Relaxed structures from a DFT study of these cases:
- trimethylgallium adsorbed on a full inhibitor layer of (dimethylamino)trimethylsilane (bound by SiMe3(NMe2) + H* → SiC3H9* + C2H7N; 2.7 per nm²) on amorphous Al2O3 with 7.2 OH per nm²
- the reaction O-H* + GaMe3 → O-GaMe2* + CH4 (GaMe3 = trimethylgallium) at a full inhibitor layer of (dimethylamino)trimethylsilane (bound by SiMe3(NMe2) + H* → SiC3H9* + C2H7N; 2.7 per nm²) on amorphous Al2O3 with 7.2 OH per nm²
- the reaction O-[C3H9Si]* + GaMe3 → O-GaMe2* + [C3H9Si]Me (GaMe3 = trimethylgallium) at a full inhibitor layer of (dimethylamino)trimethylsilane (bound by SiMe3(NMe2) + H* → SiC3H9* + C2H7N; 2.7 per nm²) on amorphous Al2O3 with 7.2 OH per nm²
- trimethylgallium adsorbed on a full inhibitor layer of (dimethylamino)trimethylsilane (bound by SiMe3(NMe2) + H* → SiC3H9* + C2H7N; 2.7 per nm²), less one molecule per cell, on amorphous Al2O3 with 7.2 OH per nm²
- the reaction O-H* + GaMe3 → O-GaMe2* + CH4 (GaMe3 = trimethylgallium) at a full inhibitor layer of (dimethylamino)trimethylsilane (bound by SiMe3(NMe2) + H* → SiC3H9* + C2H7N; 2.7 per nm²), less one molecule per cell, on amorphous Al2O3 with 7.2 OH per nm²
- the reaction O-[C3H9Si]* + GaMe3 → O-GaMe2* + [C3H9Si]Me (GaMe3 = trimethylgallium) at a full inhibitor layer of (dimethylamino)trimethylsilane (bound by SiMe3(NMe2) + H* → SiC3H9* + C2H7N; 2.7 per nm²), less one molecule per cell, on amorphous Al2O3 with 7.2 OH per nm²

They can include metastable forms and reference structures, such as a clean host or a free molecule. Learned potentials proposed many of the starting structures, and made any amorphous part.

A slab (Al36C9H38O61Si3), relaxed in r2SCAN+rVV10 with the first 52 atoms held:
147
Lattice="10.3634 0 0 -0.0736 10.699 0 0 0 27.5" pbc="T T F"
H 0.559 4.656 6
H 9.607 0.713 6.199
H 5.632 10.403 6.731
O 0.467 5.129 6.829
O 9.748 10.666 6.761
H 9.216 6.821 7.071
O 5.081 10.394 7.52
H 5.85 3.325 7.611
H 1.074 0.032 7.696
O 8.667 6.339 7.703
O 9.895 2.857 7.856
O 7.309 9.059 7.923
O 7.394 1.112 8.008
O 5.21 2.731 8.013
O 2.407 3.369 8.13
Al 9.449 4.684 8.081
Al 1.776 5.05 8.104
O 2.843 6.349 8.106
Al 8.641 10.293 8.097
O 1.708 0.529 8.281
Al 1.059 2.227 8.485
Al 5.694 1.061 8.626
O 7.882 4.029 8.639
O 9.609 8.793 8.656
Al 8.473 2.212 8.85
Al 5.698 9.097 8.78
Al 8.071 7.672 8.858
O 3.776 9.044 9.201
Al 3.864 3.176 9.336
O 0.419 4.942 9.326
O 9.387 0.712 9.424
Al 3.141 7.388 9.432
O 4.031 1.361 9.509
O 6.329 7.542 9.528
Al 2.936 10.63 9.5
O 5.972 10.427 9.972
Al 6.879 4.149 10.114
O 0.801 2.328 10.245
O 5.134 4.168 10.174
Al 10.305 8.272 10.16
O 1.593 7.613 10.329
O 9.011 7.104 10.36
O 7.605 2.534 10.503
O 2.728 4.054 10.619
Al 0.226 0.58 10.739
O 4.096 6.629 10.674
Al 0.954 4.024 10.781
O 1.936 10.629 10.955
O 7.274 5.504 11.122
Al 5.875 6.843 11.183
O 9.971 9.604 11.252
Al 4.009 4.947 11.604
Al 5.878 10.123 11.642
Al 8.891 5.923 11.705
O 10.067 4.549 11.959
Al 8.005 1.815 12.091
Al 1.993 7.288 12.084
O 9.727 1.315 12.202
O 6.369 8.452 12.185
O 4.376 10.532 12.506
O 6.873 0.554 12.579
O 2.469 5.655 12.551
O 5.237 5.967 12.613
O 0.285 7.449 12.685
Al 2.538 10.392 12.7
O 4.497 3.594 12.799
Al 10.087 9.147 12.903
O 2.746 8.531 13.089
O 7.611 3.115 13.181
O 2.289 1.44 13.296
O 8.628 5.93 13.513
O 0.879 10.238 13.537
Al 0.358 1.221 13.723
Al 3.499 2.549 13.782
Al 6.013 3.331 13.806
Al 9.698 4.343 13.836
Al 7.068 8.515 13.861
Al 5.328 0.229 14.045
O 8.816 8.623 13.969
Al 2.258 5.405 14.282
Al 5.148 6.142 14.316
O 0.214 2.88 14.39
O 5.045 1.909 14.495
O 0.556 5.524 14.54
Al 9.963 7.055 14.459
H 1.61 3.345 14.803
O 2.572 3.724 14.764
O 6.505 7.146 14.783
O 6.582 9.98 14.779
O 9.386 0.832 14.933
O 6.041 4.717 14.922
O 3.507 6.545 14.853
O 3.819 10.023 14.922
Al 2.857 8.325 14.973
Al 7.652 5.626 15.099
O 1.008 8.042 15.217
O 8.649 4.159 15.36
Al 7.987 10.664 15.682
Al 9.211 2.504 15.782
O 8.859 6.765 15.944
H 3.761 10.23 15.868
H 0.892 8.195 16.165
H 2.278 1.507 16.321
O 7.568 1.618 16.274
H 8.529 7.604 16.319
O 3.066 8.419 16.73
H 1.198 5.065 16.851
O 8.309 9.481 16.894
H 7.021 1.851 17.026
H 5.915 6.898 17.126
C 2.517 1.864 17.329
H 3.449 2.433 17.271
O 10.075 2.459 17.271
H 4.563 5.771 17.361
H 5.806 9.713 17.616
H 0.666 10.367 17.56
C 5.092 6.624 17.792
H 2.69 0.977 17.943
C 1.385 4.711 17.867
Si 1.078 2.872 18.035
Si 3.964 8.106 18.047
H 0.835 8.684 18.089
H 2.4 4.989 18.159
C 0.377 9.646 18.329
Si 8.885 9.543 18.438
C 5.046 9.594 18.394
H 0.69 5.255 18.515
H 4.456 10.513 18.453
H 5.531 6.3 18.739
H 8.739 7.089 18.752
H 8.75 1.255 18.902
C 8.321 0.35 19.339
H 7.232 0.422 19.311
C 8.397 7.966 19.309
H 5.571 9.487 19.346
H 0.825 9.969 19.27
H 2.117 7.088 19.403
H 7.315 7.884 19.43
C 2.945 7.777 19.581
C 0.949 2.493 19.86
H 0.811 1.428 20.05
H 2.533 8.694 20.003
H 0.106 3.024 20.31
H 3.588 7.327 20.343
H 8.849 7.92 20.303
H 8.62 0.318 20.391
H 1.856 2.81 20.383

A slab (Al36C12GaH47O61Si3), relaxed in r2SCAN+rVV10 with the first 52 atoms held:
160
Lattice="10.3634 0 0 -0.0736 10.699 0 0 0 30" pbc="T T F"
H 0.559 4.656 6
H 9.607 0.713 6.199
H 5.632 10.403 6.731
O 0.467 5.129 6.829
O 9.748 10.666 6.761
H 9.216 6.821 7.071
O 5.081 10.394 7.52
H 5.85 3.325 7.611
H 1.074 0.032 7.696
O 8.667 6.339 7.703
O 9.895 2.857 7.856
O 7.309 9.059 7.923
O 7.394 1.112 8.008
O 5.21 2.731 8.013
O 2.407 3.369 8.13
Al 9.449 4.684 8.081
Al 1.776 5.05 8.104
O 2.843 6.349 8.106
Al 8.641 10.293 8.097
O 1.708 0.529 8.281
Al 1.059 2.227 8.485
Al 5.694 1.061 8.626
O 7.882 4.029 8.639
O 9.609 8.793 8.656
Al 8.473 2.212 8.85
Al 5.698 9.097 8.78
Al 8.071 7.672 8.858
O 3.776 9.044 9.201
Al 3.864 3.176 9.336
O 0.419 4.942 9.326
O 9.387 0.712 9.424
Al 3.141 7.388 9.432
O 4.031 1.361 9.509
O 6.329 7.542 9.528
Al 2.936 10.63 9.5
O 5.972 10.427 9.972
Al 6.879 4.149 10.114
O 0.801 2.328 10.245
O 5.134 4.168 10.174
Al 10.305 8.272 10.16
O 1.593 7.613 10.329
O 9.011 7.104 10.36
O 7.605 2.534 10.503
O 2.728 4.054 10.619
Al 0.226 0.58 10.739
O 4.096 6.629 10.674
Al 0.954 4.024 10.781
O 1.936 10.629 10.955
O 7.274 5.504 11.122
Al 5.875 6.843 11.183
O 9.971 9.604 11.252
Al 4.009 4.947 11.604
Al 5.883 10.125 11.643
Al 8.891 5.931 11.703
O 10.063 4.559 11.952
Al 8.011 1.819 12.094
Al 1.994 7.28 12.084
O 9.727 1.31 12.194
O 6.373 8.451 12.184
O 4.384 10.533 12.509
O 6.875 0.559 12.585
O 2.469 5.648 12.562
O 5.236 5.973 12.616
O 0.283 7.444 12.678
Al 2.548 10.391 12.693
O 4.494 3.603 12.816
Al 10.095 9.146 12.902
O 2.752 8.526 13.082
O 7.623 3.115 13.201
O 2.298 1.442 13.297
O 8.622 5.94 13.512
O 0.894 10.237 13.52
Al 0.378 1.222 13.703
Al 3.501 2.55 13.799
Al 6.016 3.327 13.82
Al 9.697 4.355 13.823
Al 7.072 8.507 13.858
O 8.82 8.622 13.967
Al 5.347 0.226 14.051
O 0.188 2.883 14.335
Al 2.252 5.399 14.296
Al 5.139 6.141 14.319
O 5.048 1.905 14.498
O 0.552 5.528 14.547
Al 9.961 7.059 14.455
O 2.572 3.716 14.803
O 6.497 7.148 14.791
O 6.603 9.967 14.784
O 9.42 0.81 14.914
H 1.624 3.341 14.869
O 6.044 4.72 14.926
O 3.5 6.547 14.86
O 3.847 10.011 14.919
Al 2.85 8.328 14.962
Al 7.641 5.643 15.098
O 0.995 8.059 15.194
O 8.666 4.194 15.38
Al 9.222 2.475 15.725
Al 8.023 10.645 15.667
O 8.859 6.771 15.949
H 3.806 10.184 15.873
H 0.863 8.273 16.127
O 7.557 1.605 16.199
H 8.562 7.606 16.361
O 3.021 8.456 16.719
O 8.449 9.528 16.911
H 7.068 1.826 16.995
H 1.817 5.011 17.134
H 5.685 6.713 17.112
O 10.072 2.654 17.202
H 5.916 9.513 17.446
H 2.962 3.127 17.497
H 0.649 0.526 17.58
H 4.293 5.713 17.577
H 0.911 6.47 17.577
H 3.021 1.39 17.748
H 4.519 2.348 17.801
Ga 9.815 4.347 17.774
C 1.08 5.423 17.825
H 1.188 9.556 17.75
C 4.904 6.572 17.865
Si 3.923 8.157 18.04
C 3.458 2.341 18.07
H 7.295 4.049 18.114
C 5.172 9.536 18.248
C 0.538 10.316 18.189
H 4.7 10.522 18.269
Si 9.123 9.809 18.4
C 8.064 4.654 18.604
H 7.756 5.697 18.564
H 8.648 1.467 18.816
H 1.514 5.381 18.826
H 5.405 6.323 18.803
H 9.485 7.398 18.889
H 7.245 0.446 19.241
H 5.713 9.421 19.191
H 0.964 10.573 19.165
C 8.334 0.523 19.271
H 0.771 2.328 19.431
C 8.982 8.232 19.386
H 2.033 7.408 19.496
H 7.938 7.946 19.54
C 2.883 8.084 19.591
H 8.094 4.358 19.657
Si 3.203 2.584 19.916
H 2.491 9.067 19.854
H 3.574 5.05 19.983
H 5.086 4.181 20.243
H 8.633 0.555 20.323
C 1.359 2.643 20.296
H 3.496 7.737 20.429
H 9.443 8.352 20.37
C 4.016 4.178 20.47
H 3.589 0.205 20.592
H 1.045 3.654 20.57
H 5.085 1.134 20.658
C 4.01 1.177 20.855
H 1.101 1.99 21.134
H 3.905 4.31 21.549
H 3.879 1.314 21.932

A slab (Al36C8GaH35O61Si2), relaxed in r2SCAN+rVV10 with the first 52 atoms held:
143
Lattice="10.3634 0 0 -0.0736 10.699 0 0 0 30" pbc="T T F"
H 0.559 4.656 6
H 9.607 0.713 6.199
H 5.632 10.403 6.731
O 0.467 5.129 6.829
O 9.748 10.666 6.761
H 9.216 6.821 7.071
O 5.081 10.394 7.52
H 5.85 3.325 7.611
H 1.074 0.032 7.696
O 8.667 6.339 7.703
O 9.895 2.857 7.856
O 7.309 9.059 7.923
O 7.394 1.112 8.008
O 5.21 2.731 8.013
O 2.407 3.369 8.13
Al 9.449 4.684 8.081
Al 1.776 5.05 8.104
O 2.843 6.349 8.106
Al 8.641 10.293 8.097
O 1.708 0.529 8.281
Al 1.059 2.227 8.485
Al 5.694 1.061 8.626
O 7.882 4.029 8.639
O 9.609 8.793 8.656
Al 8.473 2.212 8.85
Al 5.698 9.097 8.78
Al 8.071 7.672 8.858
O 3.776 9.044 9.201
Al 3.864 3.176 9.336
O 0.419 4.942 9.326
O 9.387 0.712 9.424
Al 3.141 7.388 9.432
O 4.031 1.361 9.509
O 6.329 7.542 9.528
Al 2.936 10.63 9.5
O 5.972 10.427 9.972
Al 6.879 4.149 10.114
O 0.801 2.328 10.245
O 5.134 4.168 10.174
Al 10.305 8.272 10.16
O 1.593 7.613 10.329
O 9.011 7.104 10.36
O 7.605 2.534 10.503
O 2.728 4.054 10.619
Al 0.226 0.58 10.739
O 4.096 6.629 10.674
Al 0.954 4.024 10.781
O 1.936 10.629 10.955
O 7.274 5.504 11.122
Al 5.875 6.843 11.183
O 9.971 9.604 11.252
Al 4.009 4.947 11.604
Al 5.88 10.121 11.64
Al 8.89 5.929 11.701
O 10.067 4.561 11.953
Al 8.005 1.817 12.094
Al 1.997 7.279 12.085
O 9.723 1.309 12.195
O 6.375 8.453 12.187
O 4.383 10.538 12.502
O 6.869 0.554 12.589
O 2.474 5.648 12.568
O 5.238 5.973 12.616
O 0.289 7.447 12.682
Al 2.548 10.394 12.693
O 4.493 3.603 12.811
Al 10.098 9.148 12.903
O 2.752 8.528 13.081
O 7.605 3.115 13.187
O 2.297 1.443 13.292
O 8.631 5.945 13.509
O 0.891 10.242 13.525
Al 0.372 1.228 13.707
Al 3.5 2.55 13.791
Al 6.011 3.336 13.817
Al 9.708 4.361 13.825
Al 7.077 8.517 13.863
Al 5.359 0.235 14.038
O 8.825 8.625 13.969
O 0.205 2.892 14.337
Al 2.261 5.397 14.305
Al 5.145 6.149 14.318
O 5.046 1.909 14.498
Al 9.967 7.062 14.455
O 0.56 5.532 14.556
H 1.619 3.339 14.85
O 2.576 3.711 14.802
O 6.505 7.152 14.788
O 6.607 9.977 14.793
O 9.412 0.835 14.92
O 6.041 4.726 14.928
O 3.506 6.55 14.864
O 3.852 10.016 14.907
Al 2.857 8.331 14.959
Al 7.648 5.642 15.09
O 1 8.061 15.199
O 8.655 4.185 15.352
Al 9.226 2.502 15.745
Al 8.022 10.665 15.679
O 8.867 6.766 15.95
H 3.812 10.2 15.858
H 0.854 8.305 16.123
O 7.565 1.619 16.228
H 8.567 7.599 16.361
O 3.035 8.455 16.712
O 8.456 9.541 16.914
H 7.036 1.853 16.993
O 10.102 2.646 17.207
H 5.865 7.068 17.199
H 2.135 4.579 17.347
H 1.366 6.18 17.403
H 0.666 0.589 17.528
H 5.73 9.942 17.507
H 1.268 9.636 17.626
H 4.584 5.938 17.692
Ga 10.061 4.287 17.93
C 1.423 5.204 17.889
C 5.102 6.865 17.956
Si 3.922 8.315 18.065
C 0.603 10.358 18.104
H 4.394 0.073 18.225
H 7.792 5.417 18.277
C 4.947 9.875 18.269
Si 9.216 9.781 18.366
H 9.682 7.365 18.703
H 8.689 1.391 18.895
C 8.384 4.704 18.855
H 1.809 5.365 18.899
H 5.616 6.701 18.906
H 7.797 3.793 18.984
H 1.047 10.596 19.076
H 5.445 9.879 19.242
C 8.442 0.427 19.348
C 9.171 8.149 19.268
H 7.358 0.319 19.398
H 1.887 7.663 19.358
H 8.144 7.814 19.436
C 2.84 8.142 19.585
H 8.552 5.153 19.835
H 2.62 9.116 20.027
H 9.663 8.223 20.242
H 3.341 7.54 20.348
H 8.823 0.443 20.373

A slab (Al36C9GaH39O61Si2), relaxed in r2SCAN+rVV10 with the first 52 atoms held:
148
Lattice="10.3634 0 0 -0.0736 10.699 0 0 0 27.5" pbc="T T F"
H 0.559 4.656 6
H 9.607 0.713 6.199
H 5.632 10.403 6.731
O 0.467 5.129 6.829
O 9.748 10.666 6.761
H 9.216 6.821 7.071
O 5.081 10.394 7.52
H 5.85 3.325 7.611
H 1.074 0.032 7.696
O 8.667 6.339 7.703
O 9.895 2.857 7.856
O 7.309 9.059 7.923
O 7.394 1.112 8.008
O 5.21 2.731 8.013
O 2.407 3.369 8.13
Al 9.449 4.684 8.081
Al 1.776 5.05 8.104
O 2.843 6.349 8.106
Al 8.641 10.293 8.097
O 1.708 0.529 8.281
Al 1.059 2.227 8.485
Al 5.694 1.061 8.626
O 7.882 4.029 8.639
O 9.609 8.793 8.656
Al 8.473 2.212 8.85
Al 5.698 9.097 8.78
Al 8.071 7.672 8.858
O 3.776 9.044 9.201
Al 3.864 3.176 9.336
O 0.419 4.942 9.326
O 9.387 0.712 9.424
Al 3.141 7.388 9.432
O 4.031 1.361 9.509
O 6.329 7.542 9.528
Al 2.936 10.63 9.5
O 5.972 10.427 9.972
Al 6.879 4.149 10.114
O 0.801 2.328 10.245
O 5.134 4.168 10.174
Al 10.305 8.272 10.16
O 1.593 7.613 10.329
O 9.011 7.104 10.36
O 7.605 2.534 10.503
O 2.728 4.054 10.619
Al 0.226 0.58 10.739
O 4.096 6.629 10.674
Al 0.954 4.024 10.781
O 1.936 10.629 10.955
O 7.274 5.504 11.122
Al 5.875 6.843 11.183
O 9.971 9.604 11.252
Al 4.009 4.947 11.604
Al 5.875 10.122 11.646
Al 8.891 5.93 11.703
O 10.067 4.558 11.952
Al 8.003 1.814 12.093
Al 1.995 7.276 12.081
O 9.726 1.312 12.204
O 6.371 8.457 12.195
O 4.382 10.528 12.54
O 6.873 0.546 12.59
O 2.475 5.645 12.557
O 5.234 5.968 12.613
O 0.286 7.441 12.663
Al 2.541 10.397 12.685
O 4.491 3.596 12.816
Al 10.106 9.141 12.898
O 2.749 8.532 13.079
O 7.593 3.113 13.173
O 2.308 1.432 13.31
O 8.632 5.944 13.509
O 0.889 10.246 13.527
Al 0.375 1.236 13.717
Al 3.51 2.542 13.806
Al 6.011 3.337 13.818
Al 9.71 4.368 13.826
Al 7.088 8.528 13.872
O 8.836 8.625 13.963
Al 5.372 0.218 14.067
O 0.231 2.909 14.342
Al 2.265 5.378 14.289
Al 5.151 6.152 14.316
O 5.057 1.897 14.509
O 0.571 5.55 14.538
Al 9.957 7.063 14.451
H 1.615 3.335 14.839
O 2.581 3.705 14.805
O 6.508 7.154 14.771
O 6.649 9.999 14.818
O 6.037 4.727 14.931
O 3.498 6.544 14.851
Al 2.863 8.319 14.943
O 9.447 0.867 14.962
O 3.909 9.913 14.995
Al 7.648 5.641 15.106
O 0.986 8.089 15.19
O 8.649 4.172 15.332
Al 8.065 10.676 15.721
Al 9.267 2.547 15.782
O 8.87 6.76 15.936
H 0.701 8.631 15.938
H 3.973 10.121 15.943
O 7.66 1.625 16.336
H 8.58 7.582 16.374
O 3.022 8.309 16.766
O 8.564 9.5 16.88
H 7.036 1.871 17.021
H 0.799 5.686 17.06
H 2.537 7.559 17.131
H 5.544 0.124 17.213
O 10.24 2.676 17.193
H 6.58 7.796 17.327
H 2.245 4.711 17.427
H 5.355 6.512 17.461
H 3.855 0.499 17.65
H 0.675 0.617 17.62
H 1.32 9.686 17.589
C 1.309 5.107 17.835
C 5.786 7.391 17.954
C 4.681 10.648 17.951
C 0.644 10.352 18.132
H 8.438 4.989 18.31
Ga 4.343 8.706 18.312
Si 0.198 3.702 18.414
Si 9.298 9.647 18.362
H 9.956 7.256 18.491
H 1.559 5.77 18.669
H 5.088 0.419 18.88
H 6.223 7.044 18.894
H 8.342 1.095 19.061
C 8.956 4.403 19.074
C 9.41 7.956 19.127
H 1.116 10.52 19.104
H 8.422 7.529 19.31
H 2.013 2.34 19.425
H 8.289 3.598 19.397
C 8.361 0.076 19.453
H 7.259 10.417 19.544
H 2.123 8.418 19.638
C 1.086 2.796 19.783
C 3.18 8.242 19.846
H 9.117 5.059 19.932
H 3.301 7.191 20.118
H 9.937 8.008 20.084
H 0.467 2 20.203
H 8.786 0.121 20.459
H 1.344 3.481 20.595
H 3.437 8.837 20.727

A slab (Al36C6H30O61Si2), relaxed in r2SCAN+rVV10 with the first 52 atoms held:
135
Lattice="10.3634 0 0 -0.0736 10.699 0 0 0 27.5" pbc="T T F"
H 0.559 4.656 6
H 9.607 0.713 6.199
H 5.632 10.403 6.731
O 0.467 5.129 6.829
O 9.748 10.666 6.761
H 9.216 6.821 7.071
O 5.081 10.394 7.52
H 5.85 3.325 7.611
H 1.074 0.032 7.696
O 8.667 6.339 7.703
O 9.895 2.857 7.856
O 7.309 9.059 7.923
O 7.394 1.112 8.008
O 5.21 2.731 8.013
O 2.407 3.369 8.13
Al 9.449 4.684 8.081
Al 1.776 5.05 8.104
O 2.843 6.349 8.106
Al 8.641 10.293 8.097
O 1.708 0.529 8.281
Al 1.059 2.227 8.485
Al 5.694 1.061 8.626
O 7.882 4.029 8.639
O 9.609 8.793 8.656
Al 8.473 2.212 8.85
Al 5.698 9.097 8.78
Al 8.071 7.672 8.858
O 3.776 9.044 9.201
Al 3.864 3.176 9.336
O 0.419 4.942 9.326
O 9.387 0.712 9.424
Al 3.141 7.388 9.432
O 4.031 1.361 9.509
O 6.329 7.542 9.528
Al 2.936 10.63 9.5
O 5.972 10.427 9.972
Al 6.879 4.149 10.114
O 0.801 2.328 10.245
O 5.134 4.168 10.174
Al 10.305 8.272 10.16
O 1.593 7.613 10.329
O 9.011 7.104 10.36
O 7.605 2.534 10.503
O 2.728 4.054 10.619
Al 0.226 0.58 10.739
O 4.096 6.629 10.674
Al 0.954 4.024 10.781
O 1.936 10.629 10.955
O 7.274 5.504 11.122
Al 5.875 6.843 11.183
O 9.971 9.604 11.252
Al 4.009 4.947 11.604
Al 5.879 10.122 11.641
Al 8.893 5.927 11.702
O 10.065 4.55 11.953
Al 8.007 1.817 12.091
Al 1.993 7.276 12.081
O 9.727 1.312 12.204
O 6.367 8.455 12.198
O 4.379 10.544 12.501
O 6.869 0.559 12.58
O 2.479 5.65 12.568
O 5.236 5.975 12.621
O 0.281 7.435 12.668
Al 2.546 10.395 12.687
O 4.496 3.598 12.802
Al 10.097 9.138 12.902
O 2.746 8.53 13.072
O 7.609 3.122 13.176
O 2.299 1.438 13.298
O 8.623 5.927 13.508
O 0.889 10.236 13.527
Al 0.374 1.221 13.718
Al 3.507 2.546 13.788
Al 6.013 3.342 13.806
Al 9.698 4.341 13.824
Al 7.072 8.522 13.878
Al 5.357 0.234 14.039
O 8.823 8.612 13.963
Al 2.259 5.394 14.302
Al 5.143 6.158 14.324
O 0.22 2.885 14.361
Al 9.958 7.045 14.448
O 5.058 1.914 14.497
O 0.556 5.521 14.534
H 1.621 3.335 14.833
O 2.581 3.709 14.791
O 6.502 7.154 14.805
O 6.623 10.005 14.79
O 6.036 4.726 14.928
O 3.498 6.553 14.88
Al 2.851 8.344 14.946
O 3.888 9.999 14.908
O 9.428 0.836 14.953
Al 7.652 5.624 15.091
O 0.988 8.043 15.188
O 8.65 4.154 15.354
Al 8.035 10.663 15.703
Al 9.27 2.514 15.783
O 8.86 6.751 15.94
H 3.904 10.078 15.879
H 0.818 8.372 16.081
O 7.645 1.611 16.331
H 8.536 7.604 16.291
O 3.059 8.602 16.692
O 8.402 9.442 16.86
H 0.98 5.507 17.029
H 7.088 1.868 17.066
O 10.224 2.563 17.217
H 2.92 7.88 17.304
H 2.39 4.484 17.385
C 1.472 4.909 17.801
H 8.672 5.007 18.297
H 0.081 7.641 18.272
Si 0.302 3.573 18.409
H 0.706 9.298 18.409
Si 8.586 9.252 18.484
H 1.752 5.575 18.623
H 7.454 7.043 18.588
H 6.305 8.363 18.829
C -0.053 8.602 18.78
H 9.023 0.966 18.891
C 9.147 4.43 19.096
C 7.314 8.016 19.065
C 8.399 0.19 19.343
H 7.354 0.507 19.279
H 2.016 2.048 19.337
H 8.416 3.713 19.481
C 1.165 2.597 19.75
H 0.146 8.433 19.842
H 9.388 5.125 19.904
H 7.369 7.856 20.145
H 0.498 1.869 20.215
H 8.652 0.127 20.405
H 1.543 3.254 20.538

A slab (Al36C9GaH39O61Si2), relaxed in r2SCAN+rVV10 with the first 52 atoms held:
148
Lattice="10.3634 0 0 -0.0736 10.699 0 0 0 27.5" pbc="T T F"
H 0.559 4.656 6
H 9.607 0.713 6.199
H 5.632 10.403 6.731
O 0.467 5.129 6.829
O 9.748 10.666 6.761
H 9.216 6.821 7.071
O 5.081 10.394 7.52
H 5.85 3.325 7.611
H 1.074 0.032 7.696
O 8.667 6.339 7.703
O 9.895 2.857 7.856
O 7.309 9.059 7.923
O 7.394 1.112 8.008
O 5.21 2.731 8.013
O 2.407 3.369 8.13
Al 9.449 4.684 8.081
Al 1.776 5.05 8.104
O 2.843 6.349 8.106
Al 8.641 10.293 8.097
O 1.708 0.529 8.281
Al 1.059 2.227 8.485
Al 5.694 1.061 8.626
O 7.882 4.029 8.639
O 9.609 8.793 8.656
Al 8.473 2.212 8.85
Al 5.698 9.097 8.78
Al 8.071 7.672 8.858
O 3.776 9.044 9.201
Al 3.864 3.176 9.336
O 0.419 4.942 9.326
O 9.387 0.712 9.424
Al 3.141 7.388 9.432
O 4.031 1.361 9.509
O 6.329 7.542 9.528
Al 2.936 10.63 9.5
O 5.972 10.427 9.972
Al 6.879 4.149 10.114
O 0.801 2.328 10.245
O 5.134 4.168 10.174
Al 10.305 8.272 10.16
O 1.593 7.613 10.329
O 9.011 7.104 10.36
O 7.605 2.534 10.503
O 2.728 4.054 10.619
Al 0.226 0.58 10.739
O 4.096 6.629 10.674
Al 0.954 4.024 10.781
O 1.936 10.629 10.955
O 7.274 5.504 11.122
Al 5.875 6.843 11.183
O 9.971 9.604 11.252
Al 4.009 4.947 11.604
Al 8.889 5.924 11.694
Al 5.923 10.14 11.666
O 10.068 4.551 11.961
Al 8.057 1.794 12.068
Al 1.981 7.272 12.074
O 9.795 1.352 12.208
O 6.338 8.425 12.188
O 7.137 0.402 12.481
O 2.469 5.647 12.565
O 5.227 5.956 12.612
O 4.418 10.552 12.571
O 0.274 7.453 12.681
Al 2.541 10.385 12.696
O 4.496 3.575 12.81
Al 10.067 9.158 12.901
O 2.745 8.519 13.061
O 7.589 3.057 13.182
O 2.293 1.424 13.314
O 8.624 5.938 13.496
O 0.876 10.227 13.545
Al 0.383 1.226 13.737
Al 3.493 2.542 13.79
Al 6.006 3.286 13.82
Al 9.711 4.35 13.827
Al 7.045 8.538 13.847
O 8.801 8.629 13.976
Al 5.122 0.116 14.243
Al 2.255 5.386 14.294
Al 5.137 6.143 14.309
O 0.231 2.894 14.405
Al 9.944 7.056 14.435
O 5.01 1.867 14.535
O 0.555 5.539 14.537
H 1.589 3.334 14.816
O 2.568 3.707 14.792
O 6.488 7.155 14.786
O 6.54 9.998 14.783
O 6.03 4.711 14.908
O 3.49 6.551 14.874
Al 2.835 8.322 14.924
O 9.412 0.855 14.967
O 3.711 9.948 15.042
Al 7.636 5.631 15.06
O 0.986 8.049 15.218
O 8.635 4.172 15.321
Al 7.977 10.686 15.655
Al 9.214 2.537 15.791
O 8.843 6.758 15.928
H 0.733 8.448 16.06
H 1.053 0.156 16.348
O 7.581 1.633 16.273
H 8.5 7.61 16.26
H 1.981 1.62 16.667
O 3.077 8.396 16.782
O 8.358 9.479 16.838
C 1.809 0.594 17.004
H 6.96 1.884 16.958
H 0.874 5.632 16.986
Ga 3.404 10.307 16.955
H 4.789 3.331 17.064
O 10.031 2.697 17.3
H 2.239 4.538 17.3
H 2.661 7.791 17.4
H 5.896 10.164 17.543
C 1.365 5.02 17.746
H 4.879 4.94 17.799
C 5.102 3.884 17.949
H 1.369 0.681 17.996
H 5.288 1.055 17.995
C 5.031 10.678 17.959
H 6.176 3.772 18.102
H 0.01 7.536 18.111
H 8.513 5.148 18.317
H 0.733 9.158 18.283
Si 0.163 3.745 18.43
Si 8.617 9.249 18.445
H 7.374 7.104 18.513
H 1.717 5.67 18.555
C -0.048 8.486 18.65
H 4.568 3.521 18.826
H 9.202 0.928 18.86
H 4.908 10.343 18.992
C 9.049 4.654 19.131
C 7.359 8.029 19.094
H 6.346 8.43 19.058
C 8.592 0.17 19.359
H 7.564 0.54 19.401
H 1.989 2.405 19.47
H 8.357 3.969 19.629
H 0.169 8.275 19.7
C 1.055 2.854 19.817
H 9.334 5.424 19.853
H 7.576 7.758 20.131
H 0.445 2.063 20.257
H 8.948 0.067 20.388
H 1.307 3.559 20.614
